Relaxed structures: P-3m1 La2O3(01-11) on Pnma GeSe(100)

2 cells of La2O3(01-11) on 3 of GeSe(100), with [2-1-10] along [010]; the film is strained by −1.5% and −3.5% in the plane and +4.5% along its normal. The learned potential PET-MAD placed the film on the substrate, for up to three pairs of terminations. DFT then relaxed up to 6 Å on each side of the interface, with the rest of the substrate held and the rest of the film rigid, and the same atoms of each slab alone.

The strained slab of P-3m1 La2O3(01-11) alone (28 La and 42 O atoms), relaxed in r2SCAN+rVV10:
70
Lattice="3.7854 0 0 0 13.7133 0 0 0 33.6" pbc="T T F"
O 0.887 4.981 6.638
O 2.78 11.838 6.638
La 2.78 3.821 7.33
La 0.887 10.678 7.33
O 0.887 1.885 7.699
O 2.779 8.742 7.699
La 2.779 0.15 7.811
La 0.887 7.007 7.811
O 2.779 5.873 8.549
O 0.887 12.729 8.549
O 2.779 3.336 9.638
O 0.887 10.192 9.638
La 0.887 2.159 10.368
La 2.779 9.016 10.368
O 2.779 0.343 10.486
O 0.887 7.2 10.486
La 2.78 5.423 10.837
La 0.887 12.279 10.837
O 0.887 4.276 11.612
O 2.78 11.133 11.612
O 0.885 1.639 12.721
O 2.778 8.495 12.721
La 2.779 0.459 13.513
La 0.887 7.316 13.513
O 2.779 5.531 13.701
O 0.887 12.388 13.701
La 0.889 3.746 13.89
La 2.781 10.603 13.89
O 2.782 2.568 14.685
O 0.889 9.425 14.685
O 2.778 0.005 15.82
O 0.885 6.862 15.82
La 2.779 5.683 16.612
La 0.887 12.539 16.612
O 0.887 3.898 16.8
O 2.779 10.754 16.8
La 2.781 2.113 16.989
La 0.889 8.969 16.989
O 0.889 0.935 17.784
O 2.782 7.792 17.784
O 2.778 5.228 18.918
O 0.885 12.085 18.918
La 0.887 4.049 19.71
La 2.779 10.906 19.71
O 2.779 2.264 19.898
O 0.887 9.121 19.898
La 0.889 0.479 20.087
La 2.781 7.336 20.087
O 0.889 6.158 20.882
O 2.782 13.015 20.882
O 0.884 3.55 21.992
O 2.777 10.407 21.992
La 2.776 2.395 22.749
La 0.884 9.252 22.749
O 0.886 0.621 23.097
O 2.778 7.478 23.097
La 0.885 5.665 23.221
La 2.778 12.522 23.221
O 2.779 4.48 23.941
O 0.886 11.337 23.941
O 2.777 1.965 25.021
O 0.884 8.822 25.021
La 0.884 0.828 25.756
La 2.776 7.684 25.756
O 0.882 5.953 25.864
O 2.774 12.81 25.864
La 2.778 4.019 26.25
La 0.885 10.876 26.25
O 0.886 2.841 26.921
O 2.779 9.698 26.921
